Relaxed structures: P-43m Cu3VS4(110) on Ia-3 In2O3(110)

2 cells of Cu3VS4(110) on 1 of In2O3(110), with [1-1-1] along [1-1-1]; the film is strained by −5.0% and −5.0% in the plane and +4.0% along its normal. The learned potential PET-MAD placed the film on the substrate, for up to three pairs of terminations. DFT then relaxed up to 6 Å on each side of the interface, with the rest of the substrate held and the rest of the film rigid, and the same atoms of each slab alone.

The interface (36 Cu, 48 In, 72 O, 48 S and 12 V atoms), relaxed in r2SCAN+rVV10:
216
Lattice="8.7904 0 0 -2.9301 8.2877 0 0 0 60.48" pbc="T T F"
O 7.971 2.082 7.642
O 5.238 4.043 7.584
O 3.271 1.745 7.814
O 2.665 6.654 7.813
In 1.256 2.319 7.882
In -1.455 4.167 8.004
In 1.458 8.286 7.996
O 0.714 4.318 8.096
O -2.014 6.248 8.116
In 4.649 6.015 8.173
In 4.574 2.972 9.325
O 0.418 7.234 9.51
O 5.415 0.959 9.569
O 0.979 1.196 9.606
In 1.666 5.467 9.586
In 7.533 1.316 9.66
O 3.728 4.884 9.815
O 4.901 7.501 9.809
O 6.699 3.355 9.891
In -1.678 7.342 9.906
O 0.862 4.142 11.105
In 4.191 0.141 11.242
O 3.621 2.295 11.165
O 6.532 5.861 11.409
In 1.471 2.06 11.503
In 4.378 6.213 11.469
O 2.234 6.554 11.505
O 8.112 1.843 11.737
In -1.255 3.996 11.718
O -0.832 8.263 11.79
In 1.661 5.041 13.01
O 5.007 0.755 13.091
O 5.007 7.531 13.087
O 3.887 4.938 13.151
In 4.199 2.83 13.251
In -1.662 6.974 13.251
O 1.973 2.9 13.411
O 6.29 3.239 13.351
O -0.429 5.159 13.414
In 7.129 1.175 13.492
O -0.69 8.175 14.722
O 1.973 6.181 14.786
In 4.199 6.355 14.805
In 4.395 0 15.045
O -0.429 2.224 14.981
In -1.465 4.144 15.045
O 6.29 6.064 15.109
In 1.661 1.933 15.286
O 3.887 2.107 15.305
O 6.55 0.113 15.369
In -1.269 7.113 16.599
O 6.29 3.129 16.676
O -0.429 5.049 16.74
O 3.887 5.387 16.68
In 7.522 1.314 16.84
In 1.661 5.458 16.84
O 1.973 3.35 16.939
O 0.853 0.757 17.003
O 0.853 7.533 16.999
In 4.199 3.247 17.08
O 3.783 8.286 18.311
In 7.129 4.283 18.393
O -2.24 6.439 18.374
O 3.62 1.735 18.57
In 1.465 2.072 18.634
In 4.395 6.216 18.634
O -0.69 2.408 18.698
O 2.24 5.992 18.893
In 1.661 8.149 18.875
O 5.007 4.146 18.957
In 7.522 0.897 20.188
O 0.957 0.794 20.328
O 2.077 3.387 20.265
O -0.853 4.899 20.268
In 4.199 2.83 20.428
In -1.662 6.974 20.428
O 0.429 7.383 20.528
O 5.431 1.015 20.592
O 4.903 7.044 20.588
In 1.269 5.319 20.669
O 5.17 4.031 21.899
O 7.833 2.037 21.963
In 1.269 2.211 21.982
In 4.395 0 22.223
In -1.465 4.144 22.223
O 2.501 6.368 22.159
O 3.36 1.92 22.286
O 0.69 4.257 22.546
In 4.592 6.077 22.463
O -1.973 6.25 22.482
In 4.615 2.971 23.742
O 0.964 1.224 23.842
O 5.437 0.902 23.904
O 0.421 7.28 23.872
In 7.52 1.32 23.998
In 1.665 5.457 24.01
O 4.893 7.502 24.118
O 6.739 3.39 24.177
O 3.784 4.902 24.175
In -1.67 7.399 24.23
O 3.576 2.268 25.431
O 0.868 4.123 25.497
In 4.193 0.138 25.587
O 6.499 5.873 25.665
In 1.465 2.056 25.793
In 4.371 6.232 25.82
O 2.243 6.566 25.852
O 8.139 1.807 26.037
In -1.252 4.022 26.085
O 2.067 0.01 26.2
In 1.667 5.049 27.327
O 4.957 0.829 27.433
In 4.274 2.896 27.374
O 3.842 4.978 27.487
In -1.734 6.899 27.47
O 6.298 3.213 27.558
O -0.392 5.371 27.642
O 5.037 7.483 27.576
In 6.985 1.165 27.676
O 2.139 2.883 27.702
Cu 4.055 6.245 29.112
Cu 1.714 2.446 29.461
S 1.804 6.502 29.528
S -0.282 1.55 29.651
S 5.051 6.714 31.101
S -0.903 4.736 31.269
Cu 1.269 5.143 31.259
V 2.88 7.123 31.318
V 0.101 2.844 31.412
S 2.323 3.116 31.435
Cu 7.622 0.612 31.494
S 5.365 0.937 31.484
S 2.183 6.079 33.137
Cu 4.43 6.014 33.236
S -0.537 1.835 33.268
Cu 1.688 2.046 33.342
Cu -1.35 3.939 33.337
Cu 1.68 8.25 33.365
S 5.207 3.937 33.464
S -0.582 8.184 33.452
Cu -1.406 7.103 35.245
S 5.136 7.051 35.206
S 5.247 0.842 35.331
V 3.029 0.874 35.299
Cu 4.488 2.932 35.312
S 2.264 2.958 35.319
S -0.659 4.979 35.258
V 5.927 5.002 35.258
S 5.221 4.002 37.105
S -0.639 8.146 37.105
Cu 1.597 1.982 37.241
Cu -1.335 4.049 37.238
Cu 4.527 6.126 37.241
Cu 1.595 8.193 37.238
S -0.638 1.927 37.378
S 2.293 6.071 37.378
S 5.161 0.859 39.204
Cu 7.394 0.878 39.209
V 0.073 2.936 39.206
S 2.28 2.911 39.204
S -0.699 5.003 39.204
Cu 1.534 5.021 39.209
V 3.003 7.08 39.206
S 5.21 7.055 39.204
S -0.639 1.93 41.035
S 2.291 6.074 41.035
Cu 1.595 1.977 41.168
Cu -1.333 4.054 41.17
Cu 4.525 6.121 41.168
Cu 1.597 8.197 41.17
S 5.223 3.999 41.308
S -0.638 8.143 41.308
S 5.21 0.839 43.134
V 3.003 0.864 43.135
S 2.231 2.931 43.134
Cu 4.464 2.95 43.138
S -0.651 4.983 43.134
V 5.933 5.008 43.135
Cu -1.397 7.093 43.138
S 5.161 7.075 43.134
S 5.221 4.002 44.964
S -0.639 8.146 44.964
Cu 1.597 1.982 45.1
Cu -1.335 4.049 45.097
Cu 4.527 6.126 45.1
Cu 1.595 8.193 45.097
S -0.638 1.927 45.237
S 2.293 6.071 45.237
S 5.161 0.859 47.063
Cu 7.394 0.878 47.068
V 0.073 2.936 47.065
S 2.28 2.911 47.063
S -0.699 5.003 47.063
Cu 1.534 5.021 47.068
V 3.003 7.08 47.065
S 5.21 7.055 47.063
S -0.638 1.933 48.886
S 2.292 6.077 48.886
Cu -1.376 4.052 49.01
Cu 1.554 8.196 49.01
Cu 1.612 2.026 49.055
Cu 4.542 6.169 49.055
S 5.183 4.015 49.233
S -0.677 8.159 49.233
S 5.276 0.834 50.922
S -0.585 4.978 50.922
V 2.994 0.896 51.036
V 5.925 5.04 51.036
S 2.241 2.906 51.051
Cu 4.498 2.944 51.1
S 5.171 7.05 51.051
Cu -1.362 7.088 51.1
Cu 7.433 3.709 52.51
Cu 1.573 7.853 52.51
S 5.318 3.994 52.906
S -0.543 8.138 52.906

The strained slab of P-43m Cu3VS4(110) alone (36 Cu, 48 S and 12 V atoms), relaxed in r2SCAN+rVV10:
96
Lattice="8.7904 0 0 -2.9301 8.2877 0 0 0 38.4" pbc="T T F"
S -0.492 1.907 7.476
S 2.431 6.058 7.474
Cu 1.631 1.706 7.844
Cu 4.555 5.858 7.836
S 5.181 0.838 9.304
Cu 7.431 0.884 9.277
V 0.089 2.964 9.345
S -0.681 4.979 9.3
Cu 1.569 5.029 9.275
V 3.017 7.109 9.345
S 2.354 2.92 9.49
S 5.282 7.061 9.487
S -0.68 1.949 11.151
S 2.249 6.093 11.15
Cu -1.317 4.104 11.294
Cu 1.613 8.248 11.296
Cu 1.538 1.988 11.391
Cu 4.467 6.13 11.39
S 5.228 4.021 11.483
S -0.632 8.166 11.483
S 5.227 0.842 13.297
V 3.021 0.879 13.306
S 2.247 2.953 13.318
Cu 4.487 2.953 13.305
S -0.634 4.986 13.296
V 5.951 5.023 13.306
Cu -1.374 7.097 13.305
S 5.177 7.097 13.317
S 5.237 4.011 15.132
S -0.623 8.154 15.132
Cu 1.613 1.99 15.268
Cu -1.319 4.057 15.265
Cu 4.543 6.134 15.268
Cu 1.611 8.201 15.265
S -0.622 1.935 15.405
S 2.309 6.079 15.405
S 5.177 0.867 17.231
Cu 7.41 0.886 17.236
V 0.089 2.944 17.233
S 2.295 2.919 17.232
S -0.684 5.011 17.231
Cu 1.549 5.03 17.236
V 3.019 7.088 17.233
S 5.226 7.063 17.232
S -0.623 1.939 19.062
S 2.307 6.082 19.062
Cu 1.611 1.985 19.195
Cu -1.317 4.062 19.198
Cu 4.541 6.129 19.195
Cu 1.613 8.206 19.198
S 5.239 4.008 19.335
S -0.622 8.151 19.335
S 5.226 0.848 21.161
V 3.019 0.872 21.163
S 2.247 2.939 21.161
Cu 4.48 2.958 21.166
S -0.635 4.991 21.161
V 5.949 5.016 21.163
Cu -1.381 7.102 21.166
S 5.177 7.083 21.161
S 5.237 4.011 22.991
S -0.623 8.154 22.991
Cu 1.613 1.99 23.127
Cu -1.319 4.057 23.124
Cu 4.543 6.134 23.127
Cu 1.611 8.201 23.124
S -0.622 1.935 23.264
S 2.309 6.079 23.264
S 5.177 0.867 25.09
Cu 7.41 0.886 25.095
V 0.089 2.944 25.092
S 2.295 2.919 25.091
S -0.684 5.011 25.09
Cu 1.549 5.03 25.095
V 3.019 7.088 25.092
S 5.226 7.063 25.091
S -0.623 1.942 26.913
S 2.308 6.085 26.913
Cu -1.36 4.06 27.038
Cu 1.57 8.204 27.038
Cu 1.628 2.034 27.082
Cu 4.558 6.178 27.082
S 5.199 4.024 27.26
S -0.661 8.168 27.26
S 5.291 0.842 28.949
S -0.569 4.986 28.949
V 3.01 0.905 29.064
S 2.257 2.914 29.079
Cu 4.514 2.952 29.127
V 5.941 5.049 29.064
Cu -1.346 7.096 29.127
S 5.187 7.058 29.079
Cu 7.449 3.717 30.537
Cu 1.589 7.861 30.537
S 5.334 4.003 30.933
S -0.527 8.146 30.933

The interface (36 Cu, 48 In, 72 O, 48 S and 12 V atoms), relaxed in r2SCAN+rVV10:
216
Lattice="8.7904 0 0 -2.9301 8.2877 0 0 0 60.48" pbc="T T F"
O 0.902 1.306 7.662
O 0.32 7.02 7.654
O 5.418 1.057 7.762
O 3.664 4.838 7.832
In 4.798 3.086 7.878
O 6.845 3.385 7.908
In 1.691 5.518 7.928
In 7.545 1.299 7.962
O 5 7.516 7.952
In -1.684 7.495 8.1
O 0.865 4.147 9.243
In 4.213 0.156 9.279
O 3.604 2.319 9.399
O 6.551 5.867 9.531
In 4.423 6.233 9.519
In 1.469 2.082 9.577
O 2.29 6.598 9.674
In -1.246 4.022 9.826
O 2.134 0.012 9.929
O -0.659 1.901 9.96
O 5.002 0.757 11.218
In 1.678 5.042 11.163
O 3.889 4.952 11.238
O 5.015 7.529 11.223
In 4.196 2.835 11.426
In -1.663 6.976 11.389
O 6.278 3.258 11.49
O -0.416 5.165 11.54
In 7.112 1.171 11.65
O 1.969 2.919 11.553
O 1.973 6.181 12.916
In 4.199 6.355 12.935
O -0.69 8.175 12.853
O -0.429 2.224 13.112
In 4.395 0 13.176
In -1.465 4.144 13.176
O 6.29 6.064 13.24
In 1.661 1.933 13.417
O 3.887 2.107 13.436
O 6.55 0.113 13.499
In -1.269 7.113 14.73
O 6.29 3.129 14.807
O 3.887 5.387 14.811
O -0.429 5.049 14.87
In 7.522 1.314 14.97
In 1.661 5.458 14.97
O 0.853 0.757 15.134
O 1.973 3.35 15.07
O 0.853 7.533 15.13
In 4.199 3.247 15.211
O 3.783 8.286 16.441
In 7.129 4.283 16.524
O -2.24 6.439 16.505
O 3.62 1.735 16.701
In 1.465 2.072 16.765
O -0.69 2.408 16.828
In 4.395 6.216 16.765
O 2.24 5.992 17.024
In 1.661 8.149 17.005
O 5.007 4.146 17.088
In 7.522 0.897 18.318
O 2.077 3.387 18.395
O -0.853 4.899 18.399
O 0.957 0.794 18.459
In 4.199 2.83 18.559
In -1.662 6.974 18.559
O 5.431 1.015 18.723
O 4.903 7.044 18.719
O 0.429 7.383 18.659
In 1.269 5.319 18.8
O 5.17 4.031 20.03
O 7.833 2.037 20.094
In 1.269 2.211 20.113
O 2.501 6.368 20.29
In 4.395 0 20.353
O 3.36 1.92 20.417
In -1.465 4.144 20.353
In 4.592 6.077 20.594
O -1.973 6.25 20.613
O 0.69 4.257 20.677
In 4.592 2.969 21.907
O 5.431 0.905 22.048
O 0.957 1.243 21.988
O 0.429 7.272 21.984
In 7.522 1.314 22.148
In 1.661 5.458 22.148
O 4.903 7.494 22.247
O 6.713 3.389 22.307
O 3.783 4.901 22.311
In -1.661 7.391 22.388
O 0.84 4.16 23.602
In 4.173 0.144 23.669
O 3.597 2.314 23.665
In 1.46 2.071 23.922
O 6.555 5.889 23.905
In 4.408 6.219 23.942
O 2.25 6.562 23.994
In -1.251 4.023 24.14
O 8.111 1.849 24.187
O -0.866 8.276 24.291
O 5.014 0.773 25.473
In 1.677 5.071 25.484
O 3.841 4.973 25.643
O 5.036 7.546 25.604
In 4.183 2.861 25.724
O 6.298 3.205 25.746
O 1.919 2.94 25.835
In -1.655 6.963 25.834
In 7.113 1.177 25.948
O -0.378 5.176 25.912
O 1.995 6.284 27.303
In 4.197 6.446 27.271
O -0.745 8.2 27.29
In 4.316 0.093 27.388
In 7.353 4.063 27.385
O 6.154 5.691 27.413
O -0.462 2.231 27.531
In 1.704 1.926 27.66
O 3.84 2.124 27.701
O 6.407 0.192 27.766
Cu 7.387 1.014 29.232
Cu 1.737 5.914 29.156
S 1.469 3.729 29.486
S 5.568 7.36 29.62
S 7.518 2.234 31.082
S 4.691 4.262 31.168
V 2.569 4.578 31.246
S 2.069 6.757 31.179
Cu 4.34 6.446 31.266
V 8.659 0.322 31.354
Cu 0.906 2.646 31.385
S 1.997 0.645 31.508
S 1.828 3.708 33.127
Cu 7.04 1.424 33.194
Cu 4.073 3.593 33.245
Cu 1.29 5.876 33.169
S 4.919 7.61 33.154
S 4.826 1.483 33.392
S -0.952 5.729 33.381
Cu -1.645 7.874 33.367
S 7.797 2.454 35.137
Cu 4.161 0.444 35.243
V 5.599 2.513 35.184
S 4.84 4.581 35.18
Cu 7.094 4.589 35.174
S 1.978 6.638 35.211
V -0.235 6.68 35.227
S 1.939 0.485 35.291
S 4.909 1.506 37.033
S -0.952 5.65 37.033
Cu 7.142 1.559 37.169
Cu 4.208 3.627 37.166
Cu 1.282 5.702 37.169
Cu -1.653 7.771 37.166
S 1.975 3.578 37.306
S 4.905 7.722 37.306
S 1.965 0.401 39.132
V 8.55 0.44 39.134
Cu 1.239 2.512 39.137
S 7.791 2.512 39.133
S 4.896 4.545 39.132
V 2.689 4.584 39.134
S 1.93 6.656 39.133
Cu 4.169 6.656 39.137
S 1.978 3.578 40.963
S 4.909 7.721 40.963
Cu 7.138 1.556 41.096
Cu 4.212 3.631 41.099
Cu 1.278 5.699 41.096
Cu -1.648 7.775 41.099
S 4.905 1.506 41.236
S -0.955 5.65 41.236
S 1.93 0.44 43.062
Cu 4.169 0.44 43.066
V 5.62 2.512 43.064
S 7.826 2.473 43.062
S 4.861 4.584 43.062
Cu 7.099 4.584 43.066
S 1.965 6.617 43.062
V -0.241 6.656 43.064
S 4.909 1.506 44.892
S -0.952 5.65 44.892
Cu 7.142 1.559 45.028
Cu 4.208 3.627 45.025
Cu 1.282 5.702 45.028
Cu -1.653 7.771 45.025
S 1.975 3.578 45.165
S 4.905 7.722 45.165
S 1.965 0.401 46.991
V 8.55 0.44 46.993
Cu 1.239 2.512 46.996
S 7.791 2.512 46.992
S 4.896 4.545 46.991
V 2.689 4.584 46.993
S 1.93 6.656 46.992
Cu 4.169 6.656 46.996
S 1.981 3.579 48.814
S 4.911 7.723 48.814
Cu 4.224 3.59 48.939
Cu -1.636 7.734 48.939
Cu 7.178 1.587 48.983
Cu 1.318 5.731 48.983
S 4.934 1.474 49.161
S -0.926 5.618 49.161
S 1.903 0.501 50.85
S 4.834 4.644 50.85
Cu 4.152 0.471 51.028
V 5.653 2.515 50.964
S 7.798 2.474 50.98
Cu 7.082 4.615 51.028
S 1.938 6.618 50.98
V -0.207 6.659 50.964
Cu 3.895 3.493 52.438
Cu -1.965 7.637 52.438
S 4.869 1.594 52.834
S -0.991 5.738 52.834
